Relaxed surfaces of La9O20 (C2/m)

Miller indices refer to the conventional cell with roughly a = 6.8 Å, b = 4.1 Å, c = 63.7 Å, beta = 95.2°. A slab's termination, or an adsorbate's site, needn't be the most stable one. Unless it was free, the lattice is the bulk crystal's, which may come from another functional.

A (001) slab (18 La and 40 O atoms), relaxed in r2SCAN:
58
Lattice="3.9916 0 0 1.8666 3.5283 0 0 0 77.0312" pbc="T T F"
O 4.302 2.591 7.817
O 5.391 3.247 7.917
O 5.756 3.467 9.303
La 3.725 2.244 10.518
O 1.746 1.051 11.159
O 3.746 2.256 12.954
La 1.748 1.053 13.58
O 5.578 3.36 14.877
O 0.684 0.412 15.842
La 4.516 2.72 17.138
O 2.517 1.516 17.75
O 4.524 2.725 19.585
La 2.526 1.521 20.197
O 0.498 0.3 21.495
O 1.465 0.882 22.456
La 5.295 3.189 23.753
O 3.297 1.986 24.365
O 5.303 3.194 26.201
La 3.305 1.991 26.813
O 1.277 0.769 28.111
O 2.244 1.352 29.072
La 0.216 0.13 30.369
O 4.076 2.455 30.981
O 0.224 0.135 32.817
La 4.084 2.46 33.429
O 2.056 1.238 34.727
O 3.023 1.821 35.688
La 0.995 0.599 36.986
O 4.855 2.924 37.598
O 1.003 0.604 39.434
La 4.863 2.929 40.046
O 2.835 1.708 41.343
O 3.802 2.29 42.304
La 1.774 1.069 43.602
O 5.634 3.393 44.214
O 1.782 1.073 46.05
La 5.642 3.398 46.662
O 3.614 2.177 47.96
O 4.581 2.759 48.921
La 2.553 1.538 50.218
O 0.555 0.334 50.83
O 2.561 1.543 52.666
La 0.563 0.339 53.278
O 4.393 2.646 54.576
O 5.36 3.228 55.537
La 3.332 2.007 56.834
O 1.334 0.803 57.446
O 3.341 2.012 59.282
La 1.342 0.808 59.894
O 5.174 3.116 61.19
O 0.28 0.169 62.154
La 4.11 2.475 63.451
O 2.112 1.272 64.077
O 4.113 2.477 65.872
La 2.133 1.284 66.513
O 0.102 0.062 67.728
O 0.468 0.282 69.114
O 1.556 0.937 69.213

A (11-4) slab (54 La and 120 O atoms), relaxed in r2SCAN with the first 67 atoms held:
174
Lattice="3.9916 0 0 1.6704 64.6291 0 0 0 26.206" pbc="T T F"
La 4.45 47.529 11.237
La 4.159 6.632 11.306
O 0.923 17.773 11.255
O 3.685 36.468 11.297
O 3.863 22.516 11.433
O 0.986 32.498 11.4
O 2.636 27.367 11.521
O 1.228 4.298 11.55
La 2.143 57.786 11.601
O 4.168 9.042 11.728
O 2.942 13.876 11.815
O 3.203 55.452 11.846
La 2.657 29.765 11.949
La 2.448 44.311 11.897
O 1.89 18.62 11.992
O 2.152 60.196 12.024
O 3.247 0.401 12.11
O 2.074 32.492 12.064
O 3.509 41.975 12.142
La 2.951 16.287 12.237
O 2.195 5.145 12.288
O 2.456 46.721 12.319
O 5.222 51.556 12.406
La 3.255 2.812 12.533
La 4.633 26.545 12.6
O 4.17 56.3 12.584
O 1.543 38.105 12.71
O 1.705 24.208 12.846
La 5.231 53.966 12.828
La 0.948 13.068 12.896
O 4.474 42.827 12.879
O 4.636 28.929 13.014
O 2.009 10.735 13.141
La 1.546 40.49 13.125
La 2.924 64.223 13.192
O 0.957 15.479 13.319
O 3.723 20.313 13.405
O 3.984 61.889 13.436
La 3.228 50.748 13.487
O 1.262 2.004 13.614
O 2.67 25.059 13.583
O 4.027 6.838 13.701
O 4.105 34.542 13.66
O 4.289 48.414 13.732
La 3.731 22.723 13.827
La 3.522 37.269 13.776
O 2.976 11.582 13.879
O 3.237 53.158 13.91
O 2.011 57.992 13.996
La 4.036 9.248 14.123
O 3.543 39.667 14.203
O 4.951 62.736 14.174
O 1.202 34.537 14.324
O 2.316 44.518 14.292
O 2.494 30.566 14.428
La 2.02 60.403 14.419
La 1.729 19.505 14.487
O 5.256 49.262 14.47
O 2.79 17.171 14.731
La 2.325 46.928 14.714
La 2.034 6.03 14.783
O 1.56 35.867 14.773
O 1.738 21.915 14.909
O 2.852 31.896 14.877
O 3.094 3.697 15.027
O 4.502 26.766 14.998
La 4.009 57.185 15.078
O 2.751 30.446 6.806
O 2.752 31.569 7.528
O 0.347 7.924 7.643
O 3.402 4.585 7.856
La 2.417 6.986 7.89
O 2.331 59.052 7.924
O 0.763 27.908 8.246
O 2.657 45.638 8.236
O 5.376 55.715 8.151
La 4.398 58.126 8.181
La 4.747 30.173 8.449
O 1.671 42.289 8.448
O 1.18 14.573 8.528
La 4.723 44.71 8.451
O 1.439 1.082 8.807
O 3.218 18.339 8.825
O 3.641 37.519 8.774
La 1.209 16.86 8.887
La 1.458 3.346 9.14
O 3.661 38.927 9.126
O 3.416 52.222 9.111
O 3.606 5.213 9.182
La 2.77 27.089 9.152
O 3.846 24.682 9.323
La 3.173 13.673 9.438
La 3.431 54.495 9.439
O 1.556 56.338 9.484
O 2.755 29.485 9.591
La 3.439 0.209 9.727
O 4.125 11.274 9.705
La 3.709 41.135 9.76
O 1.834 42.911 9.779
O 3.187 16.085 9.885
O 1.821 21.025 10.007
O 2.303 35.21 10.038
La 1.424 51.355 10.025
O 2.106 62.409 10.007
O 3.441 2.557 10.202
O 2.172 7.539 10.241
O 0.704 25.54 10.194
La 1.64 37.821 10.198
O 2.424 48.906 10.278
O 1.101 12.144 10.425
La 1.848 23.285 10.373
O 1.425 53.698 10.502
O 4.148 58.684 10.531
La 2.143 9.874 10.683
O 3.415 35.204 10.68
O 1.687 40.248 10.746
O 3.058 63.287 10.738
O 4.452 45.19 10.811
La 3.81 20.122 10.894
O 4.631 31.179 10.898
O 3.362 49.776 11.035
La 4.116 61.035 10.971
O 2.033 8.357 15.179
O 0.815 13.298 15.226
O 5.094 54.928 15.278
La 4.348 43.692 15.364
O 3.712 18.04 15.5
La 4.546 29.239 15.523
O 1.445 41.462 15.539
O 4.004 59.522 15.49
O 2.73 64.48 15.517
O 3.914 31.882 15.594
O 4.057 4.618 15.69
La 0.852 15.668 15.797
O 4.311 46.041 15.777
O 3.041 51.014 15.812
La 1.061 2.19 16.006
La 2.531 25.895 15.973
O 2.042 55.799 16.033
O 3.43 37.525 16.137
O 0.588 10.63 16.259
La 2.788 12.516 16.295
O 3.568 23.658 16.293
O 2.368 42.328 16.315
La 3.042 53.362 16.29
O 2.602 61.842 16.547
O 2.532 28.131 16.578
La 3.412 39.902 16.579
La 4.715 63.686 16.591
O 2.841 14.745 16.674
O 1.474 19.714 16.849
O 2.917 48.377 16.832
O 3.061 1.308 16.937
La 5.027 50.221 16.878
O 4.53 24.52 17.034
O 2.549 29.531 16.964
O 5.041 52.489 17.206
La 1.494 22.115 17.288
La 1.439 36.817 17.257
La 1.804 8.875 17.533
O 1.426 39.085 17.478
O 0.825 11.263 17.578
O 3.876 7.914 17.729
La 3.452 18.937 17.848
La 3.76 60.067 17.844
O 1.444 17.459 17.922
O 2.765 62.462 17.882
O 3.433 35.399 18.145
La 4.061 46.588 18.128
O 1.839 59.124 18.066
O 3.483 21.231 18.203
O 3.08 48.994 18.169
O 2.138 45.647 18.338
O 3.434 36.506 18.893

A (11-4) slab (54 La and 120 O atoms, net moment 1.6 μB), relaxed in r2SCAN with the first 67 atoms held:
174
Lattice="3.9916 0 0 1.6704 64.6291 0 0 0 26.2479" pbc="T T F"
La 2.034 6.03 11.348
O 2.79 17.171 11.297
O 1.56 35.867 11.339
La 2.325 46.928 11.279
O 2.852 31.896 11.442
O 1.738 21.915 11.474
O 3.094 3.697 11.592
O 4.502 26.766 11.563
La 4.009 57.185 11.643
O 2.043 8.441 11.77
O 0.817 13.275 11.857
La 4.314 43.71 11.939
O 5.07 54.851 11.888
O 3.757 18.019 12.034
La 4.524 29.164 11.991
O 3.941 31.891 12.106
O 4.018 59.595 12.066
O 1.384 41.374 12.184
O 2.792 64.429 12.152
O 4.062 4.544 12.33
La 0.826 15.685 12.279
O 4.323 46.12 12.361
O 3.097 50.954 12.448
La 1.13 2.21 12.574
La 2.508 25.944 12.642
O 2.045 55.698 12.625
O 3.409 37.504 12.752
La 2.815 12.467 12.938
O 3.572 23.606 12.888
O 2.348 42.226 12.92
La 3.105 53.365 12.87
O 2.511 28.328 13.056
O 3.875 10.133 13.183
La 3.412 39.888 13.167
La 4.79 63.621 13.234
O 2.824 14.877 13.361
O 1.598 19.712 13.447
La 5.095 50.147 13.529
O 1.859 61.288 13.478
O 4.536 24.458 13.624
O 3.129 1.403 13.656
O 1.902 6.237 13.743
O 1.98 33.941 13.702
La 1.397 36.668 13.817
O 2.164 47.813 13.774
O 0.851 10.981 13.921
La 1.606 22.122 13.869
O 5.104 52.557 13.952
O 3.878 57.391 14.038
La 1.911 8.647 14.165
O 1.418 39.066 14.245
O 2.826 62.135 14.216
O 4.182 43.917 14.334
O 3.068 33.935 14.366
La 3.596 18.904 14.529
O 4.361 29.965 14.47
O 3.131 48.66 14.512
La 3.886 59.801 14.461
La 3.901 5.429 14.824
O 0.665 16.57 14.773
O 3.426 35.265 14.815
La 4.191 46.327 14.756
O 4.719 31.295 14.919
O 3.605 21.314 14.951
O 2.377 26.165 15.04
O 0.969 3.095 15.069
La 1.884 56.583 15.12
O 4.62 30.292 7.372
O 1.1 17.207 7.648
O 2.219 7.328 7.748
O 1.279 3.972 7.892
La 0.296 6.382 7.942
O 4.198 58.457 7.983
O 3.251 55.115 8.193
La 2.273 57.526 8.226
O 2.633 27.319 8.278
O 4.521 45.041 8.293
La 2.624 29.615 8.457
O 3.537 41.689 8.49
La 2.597 44.11 8.496
O 3.055 13.96 8.564
O 3.306 0.481 8.849
O 1.112 17.945 8.835
O 1.515 36.917 8.817
La 3.086 16.285 8.871
La 3.322 2.747 9.179
O 1.436 4.585 9.231
La 4.64 26.522 9.171
O 1.535 38.326 9.169
O 5.283 51.622 9.153
La 1.055 13.129 9.448
O 1.72 24.087 9.391
La 5.297 53.894 9.48
O 3.419 55.737 9.527
O 4.625 28.872 9.688
O 2.004 10.646 9.781
La 1.582 40.533 9.801
O 3.694 42.309 9.823
La 2.984 64.239 9.766
O 1.066 15.422 10.011
O 3.69 20.446 10.073
O 4.17 34.608 10.078
La 3.291 50.753 10.067
O 3.973 61.807 10.052
O 1.316 1.95 10.249
La 3.507 37.219 10.241
O 4.04 6.916 10.291
O 2.571 24.948 10.256
O 4.29 48.306 10.322
La 3.718 22.705 10.4
O 2.954 11.519 10.518
O 3.292 53.097 10.545
O 2.023 58.081 10.576
La 4.007 9.287 10.689
O 1.289 34.602 10.723
O 3.552 39.647 10.788
O 4.924 62.685 10.783
La 1.694 19.523 10.871
O 2.327 44.589 10.855
O 2.501 30.58 10.956
La 1.99 60.433 11.009
O 5.229 49.177 11.078
O 3.891 7.763 15.271
O 2.648 12.706 15.295
O 2.971 54.33 15.321
La 2.413 28.578 15.444
La 2.222 43.087 15.404
O 1.879 58.922 15.538
O 3.312 40.86 15.583
O 4.598 63.88 15.561
O 1.925 4.026 15.736
La 2.668 14.988 15.707
O 1.54 17.41 15.664
O 1.691 31.243 15.772
O 2.186 45.438 15.823
O 4.908 50.415 15.854
La 2.928 1.582 16.047
La 4.389 25.457 16.033
O 3.909 55.201 16.078
O 1.305 36.926 16.176
O 2.544 10.106 16.319
La 4.909 52.76 16.332
La 0.641 11.893 16.351
O 1.485 23.078 16.355
O 4.4 27.674 16.371
O 4.235 41.727 16.358
La 1.287 39.295 16.623
O 4.475 61.247 16.59
La 2.591 63.082 16.633
O 0.66 14.194 16.721
O 4.785 47.779 16.874
La 2.902 49.62 16.919
O 0.936 0.708 16.98
O 3.397 19.07 17.011
O 2.362 23.934 17.204
O 2.917 51.889 17.249
La 3.414 21.69 17.254
La 3.305 36.207 17.3
O 3.293 38.479 17.526
La 3.632 8.295 17.625
O 2.682 10.727 17.658
O 1.705 7.383 17.895
La 1.396 18.553 17.897
O 3.475 30.358 17.874
La 1.632 59.468 17.891
O 4.633 61.867 17.927
O 3.47 31.542 18.113
O 1.309 34.755 18.134
O 3.702 58.532 18.128
O 1.416 20.697 18.196
La 1.936 45.991 18.174
O 4.947 48.398 18.21
O 4.004 45.056 18.402
O 1.309 35.846 18.916

A (11-3) slab (54 La and 120 O atoms, net moment 2 μB), relaxed in r2SCAN with the first 64 atoms held:
174
Lattice="3.9916 0 0 -0.4546 64.1221 0 0 0 25.9783" pbc="T T F"
O 0.699 14.28 11.035
O 0.943 33.364 11.006
O 1.75 9.533 11.115
La 3.473 21.541 11.15
O 2.236 29.405 11.324
O 1.301 34.717 11.382
La 0.064 42.581 11.556
O 1.787 54.589 11.592
O 2.594 30.758 11.7
O 2.838 49.842 11.671
O 2.718 10.419 11.805
O 0.073 45.01 11.847
La 0.54 62.533 11.77
O 3.769 5.673 11.885
O 1.126 40.261 11.927
La 1.471 18.364 11.983
La 2.847 52.272 11.962
O 1.004 0.841 12.061
O 0.252 25.642 12.1
O 1.6 60.216 12.14
La 3.778 8.102 12.176
O 1.48 20.793 12.274
O 2.531 16.047 12.354
La 0.273 28.059 12.397
O 3.682 30.788 12.364
O 2.09 41.152 12.617
O 3.151 36.428 12.705
La 0.845 49.094 12.795
O 2.568 61.103 12.831
O -0.373 56.356 12.911
La 1.776 4.925 13.009
O 3.498 16.933 13.044
La 3.154 38.831 12.989
O 0.558 12.186 13.124
O 0.854 51.524 13.086
La 2.25 24.879 13.221
O 1.905 46.777 13.166
La -0.364 58.785 13.202
O 1.784 7.354 13.3
O 2.836 2.608 13.379
La 0.567 14.616 13.415
O 2.253 27.282 13.506
O 3.314 22.558 13.594
O 1.721 32.922 13.846
La 1.139 35.651 13.814
O -0.068 42.917 13.936
O 2.872 47.664 13.857
La 1.626 55.608 14.034
O 3.803 3.494 14.07
O 1.16 38.069 14.111
O 0.408 62.869 14.15
La 2.557 11.438 14.248
La -0.059 45.347 14.227
O 0.286 23.449 14.283
O 1.635 58.038 14.325
La 0.872 1.177 14.441
O 1.339 18.7 14.363
O 2.686 53.291 14.405
O 2.565 13.868 14.539
O 2.81 32.952 14.51
O 3.617 9.121 14.619
La 1.348 21.129 14.654
O 0.111 28.993 14.828
O 3.168 34.305 14.886
O 0.618 29.958 6.823
O 0.313 28.671 7.292
O 1.638 30.467 7.449
O 0.273 43.714 7.806
La 2.337 42.811 8.107
O 0.692 63.682 8.056
O 3.266 40.387 8.235
O 1.089 50.353 8.345
O 1.607 19.566 8.369
O 3.13 54.134 8.426
O -0.247 60.356 8.449
La 2.759 62.744 8.352
O 2.007 6.192 8.563
O 0.054 9.97 8.649
O 0.693 16.216 8.638
La 3.678 18.591 8.579
La 1.121 52.658 8.577
La 2.036 8.493 8.801
O 2.373 26.042 8.805
O 1.255 35.619 8.796
La 2.356 28.3 8.904
O 1.273 37.04 9.093
La 3.079 49.513 9.307
La 0.008 5.341 9.523
O 3.459 41.08 9.527
O 1.73 56.905 9.52
La 1.32 39.287 9.597
O 3.099 51.94 9.618
O 2.657 12.728 9.71
La 0.389 25.258 9.749
O 0.032 47.126 9.708
O 0.07 61.079 9.702
O 0.022 7.776 9.838
La 1.785 59.154 9.777
O 0.962 2.967 9.925
O 1.041 16.933 9.887
La 2.714 14.983 9.958
O 1.442 22.875 10.126
O 0.374 27.684 10.059
La 3.248 35.988 10.205
O -0.119 33.337 10.29
O 2.066 43.43 10.433
O 1.001 48.036 10.376
La -0.271 56.031 10.444
O 1.931 3.875 10.593
La 0.653 11.865 10.638
O 3.29 38.455 10.623
O 2.538 63.388 10.671
La 2.04 45.798 10.772
O 3.47 19.19 10.901
O 2.363 23.777 10.864
O 0.861 53.682 10.874
O -0.234 58.438 10.884
La 2.97 1.619 10.975
La 1.967 42.148 15.052
O 0.713 49.446 15.107
O -0.378 54.197 15.121
La 2.432 62.092 15.236
O 1.647 5.27 15.327
O 0.551 10.028 15.336
O 0.51 30.257 15.34
O 3.05 39.924 15.346
O 1.935 44.511 15.317
La 3.363 17.92 15.44
O 2.866 0.321 15.538
O 2.105 25.218 15.547
La 0.75 51.852 15.555
O 3.468 59.835 15.617
La 1.683 7.682 15.766
O 0.408 15.664 15.824
O 3.337 20.275 15.773
La 2.142 27.547 15.917
O -0.015 40.832 16.069
O 1.047 36.034 16.164
La 2.685 48.726 16.221
O 1.344 30.143 16.32
O 0.466 46.83 16.283
O 0.445 60.743 16.286
La 3.62 4.559 16.434
O 1.374 55.938 16.376
O 1.318 2.619 16.514
O 1.376 16.573 16.494
La 1.028 38.434 16.47
O 2.739 50.971 16.477
O 2.304 11.771 16.592
O 3.674 6.807 16.69
O 1.948 22.636 16.706
La 0.091 24.464 16.65
La 1.394 58.373 16.688
La 2.324 14.2 16.904
O 0.128 26.738 16.866
La 3.047 35.393 17.318
O 3.034 37.665 17.418
La 3.351 55.226 17.421
La 0.29 11.055 17.634
La 1.703 45.144 17.638
O 0.724 47.534 17.56
O 1.342 53.745 17.565
O 3.383 57.525 17.653
O 1.658 3.349 17.758
O 2.273 9.577 17.783
La 2.65 0.964 17.857
O 0.322 13.357 17.868
O -0.219 44.192 17.875
O 2.126 23.329 18.003
La 3.086 20.916 18.098
O 0.726 0.024 18.156
O 1.05 34.012 18.277
O 1.161 20 18.396
O 1.05 35.153 18.97

A (11-3) slab (54 La and 120 O atoms, net moment 3.7 μB), relaxed in r2SCAN with the first 62 atoms held:
174
Lattice="3.9916 0 0 -0.4546 64.1221 0 0 0 26.0646" pbc="T T F"
O 2.09 41.152 11.236
O 3.151 36.428 11.324
La 0.845 49.094 11.415
O -0.373 56.356 11.53
O 2.568 61.103 11.45
La 1.776 4.925 11.628
La 3.154 38.831 11.609
O 0.558 12.186 11.744
O 3.498 16.933 11.664
O 0.854 51.524 11.706
La 2.25 24.879 11.841
O 1.905 46.777 11.785
La -0.364 58.785 11.821
O 1.784 7.354 11.919
O 2.836 2.608 11.999
La 0.567 14.616 12.035
O 2.253 27.282 12.125
O 3.314 22.558 12.213
La 1.139 35.651 12.433
O 1.721 32.922 12.466
O 2.872 47.664 12.476
O -0.068 42.917 12.556
O 3.803 3.494 12.69
O 1.16 38.069 12.73
La 1.626 55.608 12.654
La -0.059 45.347 12.847
O 0.408 62.869 12.769
La 2.557 11.438 12.868
O 0.286 23.449 12.903
O 1.635 58.038 12.945
O 1.339 18.7 12.983
O 2.686 53.291 13.025
La 0.872 1.177 13.06
O 2.81 32.952 13.129
O 3.617 9.121 13.238
O 2.565 13.868 13.159
La 1.348 21.129 13.274
O 0.111 28.993 13.448
O 3.168 34.305 13.506
La 1.931 42.169 13.68
O -0.338 54.177 13.715
O 0.469 30.346 13.824
O 0.713 49.43 13.795
O 0.592 10.007 13.929
La 2.407 62.121 13.893
O 1.644 5.261 14.009
O 1.939 44.598 13.971
La 3.337 17.952 14.107
O 2.992 39.849 14.051
La 0.722 51.86 14.086
O 2.87 0.429 14.184
O 2.119 25.23 14.223
La 1.653 7.69 14.3
O 3.467 59.804 14.264
O 3.346 20.381 14.398
O 0.406 15.635 14.477
La 2.14 27.647 14.52
O 1.557 30.376 14.488
O -0.035 40.74 14.74
O 1.026 36.016 14.828
La 2.711 48.682 14.919
O 0.443 60.691 14.955
O 1.061 50.112 7.547
O 1.923 6.07 7.901
La 3.12 49.264 7.944
O 0.42 34.035 7.996
O 1.226 37.009 8.023
O 2.461 25.936 8.077
O 0.059 46.808 8.051
La -0.002 5.136 8.21
La 1.266 39.088 8.23
O 1.878 56.876 8.193
O 0.988 2.75 8.311
O -0.066 60.652 8.274
O 2.801 12.697 8.414
La 0.53 25.052 8.381
La 1.913 59.204 8.442
O 0.851 16.474 8.494
O 1.469 22.657 8.516
La 2.833 14.999 8.65
O 1.382 33.823 8.932
La 3.151 35.884 8.976
O 3.254 38.687 9.149
O 2.082 43.399 9.138
La -0.125 56.054 9.153
La 0.799 11.853 9.38
La 2.103 45.731 9.407
O 0.201 47.503 9.353
O 2.505 63.419 9.377
O -0.105 58.436 9.493
La 3.016 1.544 9.636
O 1.321 3.479 9.557
O 3.445 19.252 9.59
O 0.816 53.62 9.565
O 0.819 14.283 9.694
O 2.168 29.049 9.741
O 1.748 9.478 9.783
O 1.638 23.356 9.811
La 3.493 21.498 9.851
O 2.401 30.427 9.945
O 1.19 34.78 10.041
La 0.074 42.667 10.215
O 1.779 54.536 10.234
O 2.853 49.926 10.266
La 0.503 62.541 10.292
O 3.773 5.78 10.529
O 2.716 10.387 10.453
La 1.442 18.375 10.513
O 1.146 40.285 10.465
O 0.097 44.968 10.515
La 2.827 52.327 10.634
O 0.997 0.83 10.742
O 0.259 25.738 10.732
O 3.455 30.631 10.673
O 1.64 60.195 10.74
La 3.753 8.134 10.835
O 2.572 16.025 10.949
O 1.478 20.765 10.967
La 0.22 28.053 11.033
O 1.504 55.935 14.976
La 3.669 4.482 15.094
O 2.428 11.783 15.187
O 1.332 16.54 15.196
La 1.056 38.404 15.217
O -0.21 46.421 15.211
O 2.715 51.024 15.164
La 0.151 24.422 15.313
O 3.647 6.833 15.397
La 1.544 58.374 15.411
O 0.714 2.222 15.479
La 2.465 14.196 15.625
O 0.151 26.844 15.589
O 1.164 22.172 15.68
La 3.046 35.333 15.95
O 0.735 47.326 15.914
O 1.708 42.552 15.963
O 1.686 3.13 16.144
O 3.054 37.577 16.107
La 3.478 55.253 16.084
O 1.095 53.258 16.185
O 2.169 62.447 16.23
La 0.41 11.074 16.292
O 2.152 23.08 16.318
La 1.716 44.931 16.341
O 3.536 57.488 16.336
O 2.091 9.127 16.375
La 2.639 0.76 16.546
O 0.465 13.321 16.549
O 3.08 18.282 16.45
La 3.098 20.705 16.759
O 2.137 28.769 16.918
O -0.116 32.937 16.936
La 3.691 41.823 17.102
O 1.713 40.139 17.325
O -0.282 44.119 17.282
La 0.156 61.729 17.27
O 1.508 53.999 17.4
O 2.136 60.246 17.409
La 1.066 17.563 17.493
O 2.561 29.977 17.507
O 1.098 34.733 17.506
La 2.523 51.634 17.48
O 0.185 64.027 17.509
O 2.439 9.859 17.615
O 3.048 16.087 17.645
La 3.433 7.476 17.715
O 1.095 19.867 17.727
O 0.845 33.364 17.701
O 0.602 50.647 17.695
La 0.119 27.199 17.91
O 1.508 6.536 18.018
O 2.156 26.157 17.972
O 1.686 40.93 18.435
O 3.376 29.75 18.491

A (11-2) slab (54 La and 120 O atoms, net moment 0.8 μB), relaxed in r2SCAN with the first 68 atoms held:
174
Lattice="3.9916 0 0 1.412 63.8065 0 0 0 25.9706" pbc="T T F"
O 1.784 7.45 11.004
O 1.939 44.751 11.006
O 4.278 23.574 11.102
O 3.168 34.447 11.108
O 4.434 60.873 11.105
O 2.836 2.715 11.344
O 4.102 29.141 11.342
O 2.992 40.013 11.348
O 1.339 18.837 11.443
O 1.494 56.137 11.445
La 1.348 21.279 11.599
O 4.46 30.512 11.643
La 1.503 58.579 11.603
La 2.557 11.58 11.726
La 2.711 48.881 11.729
O 2.565 14.022 11.883
O 2.72 51.323 11.886
O 3.803 3.638 11.985
O 3.957 40.94 11.987
O 3.617 9.287 12.224
O 3.772 46.587 12.226
O 2.119 25.425 12.322
O 1.557 30.578 12.304
O 1.026 36.229 12.334
O 2.275 62.709 12.325
La 0.872 1.345 12.482
La 2.14 27.855 12.486
La 1.029 38.644 12.486
La 3.337 18.152 12.606
La 3.492 55.452 12.609
O 3.346 20.593 12.763
O 3.501 57.894 12.766
O 0.592 10.21 12.865
O 4.739 47.51 12.867
O 0.406 15.859 13.103
O 4.553 53.159 13.106
O 1.644 5.474 13.205
O 1.799 42.775 13.208
La 1.653 7.916 13.362
La 1.808 45.217 13.365
La 4.116 24.725 13.484
La 3.005 35.513 13.484
La 4.273 62.024 13.488
O 2.87 0.66 13.645
O 4.119 27.14 13.636
O 3.026 37.944 13.648
O 1.373 16.781 13.744
O 3.588 32.79 13.667
O 1.528 54.082 13.747
O 1.189 22.428 13.984
O 1.342 59.731 13.986
O 2.425 12.046 14.084
O 2.58 49.347 14.087
La 2.434 14.488 14.242
La 2.589 51.789 14.244
O 4.676 32.857 14.328
La 3.642 4.789 14.368
La 3.798 42.09 14.371
O 3.651 7.231 14.525
O 3.806 44.532 14.528
O 2.153 23.355 14.623
O 1.043 34.228 14.629
O 2.309 60.654 14.627
O 0.711 2.496 14.865
O 1.977 28.922 14.863
O 4.859 39.794 14.869
O 3.206 18.618 14.964
O 3.361 55.919 14.967
O 2.206 28.974 6.947
O 2.211 27.6 7.157
O 1.166 2.365 7.721
O 1.289 39.74 7.733
O 2.655 12.701 8.141
O 2.815 49.988 8.118
O 3.541 19.177 8.151
La 3.557 21.363 8.238
O 2.209 29.622 8.165
O 3.697 56.513 8.152
La 3.715 58.706 8.274
La 0.738 11.668 8.36
La 4.889 48.967 8.354
O 1.796 9.361 8.539
O 1.95 46.654 8.543
O 4.496 62.965 8.835
O 1.242 3.292 8.853
O 4.218 25.655 8.931
La 4.205 27.993 8.9
O 3.201 36.614 8.939
O 1.353 40.616 8.853
La 3.149 1.686 8.952
La 3.274 38.951 8.997
O 1.554 20.888 9.141
O 1.71 58.203 9.14
La 1.544 18.296 9.168
La 1.701 55.612 9.17
O 2.538 16.055 9.605
O 2.685 53.366 9.609
O 2.291 10.165 9.681
O 1.913 33.221 9.696
O 2.43 47.458 9.69
O 3.718 5.846 9.765
O 3.88 43.153 9.783
La 3.781 8.044 9.882
La 1.181 35.877 9.896
La 3.94 45.355 9.885
La 2.481 62.434 9.949
La 2.22 25.075 9.999
O 2.215 27.375 10.148
O 1.103 0.85 10.239
O 3.493 16.999 10.242
O 3.651 54.308 10.232
O 3.405 22.627 10.328
O 1.23 38.186 10.265
O 3.561 59.917 10.346
La 1.715 4.922 10.631
O 0.561 12.38 10.644
O 4.708 49.686 10.639
O 2.718 33.159 10.702
La 1.882 42.244 10.658
La 0.534 14.694 10.766
La 4.681 52.001 10.774
La 0.464 11.367 15.196
La 4.61 48.678 15.204
O 0.437 13.683 15.332
La 3.26 21.126 15.304
O 2.401 30.207 15.277
O 4.584 50.992 15.327
La 3.43 58.445 15.339
O 1.584 3.452 15.625
O 1.494 9.061 15.739
O 3.914 25.179 15.719
O 1.744 40.727 15.657
O 1.654 46.379 15.719
O 4.043 62.519 15.732
O 2.923 35.979 15.849
La 2.665 0.934 16.022
La 2.92 38.325 15.952
La 1.205 18.016 16.086
La 3.963 27.493 16.062
La 1.364 55.324 16.088
O 1.264 20.218 16.184
O 1.428 57.523 16.205
O 2.716 15.913 16.279
O 3.221 30.153 16.277
O 2.857 53.207 16.289
O 2.461 10.004 16.361
O 2.601 47.325 16.365
O 3.435 5.166 16.831
La 3.444 7.755 16.8
O 3.591 42.499 16.825
La 3.603 45.088 16.8
La 1.874 24.427 16.97
O 1.943 26.757 17.027
La 0.943 35.395 17.019
O 0.924 37.696 17.03
La 1.996 61.682 17.018
O 0.649 0.405 17.136
O 3.8 22.753 17.127
O 3.904 60.077 17.118
O 3.194 16.716 17.427
O 3.349 54.01 17.432
La 4.248 14.404 17.618
La 4.407 51.703 17.611
La 1.43 4.662 17.697
O 1.448 6.855 17.818
La 1.588 42.046 17.759
O 1.605 44.225 17.823
O 2.49 50.671 17.828
O 2.33 13.385 17.857
O 3.858 23.622 18.244
O 3.98 61.004 18.25
O 2.977 35.256 18.654
O 1.619 33.482 18.762
O 2.653 34.055 19.31
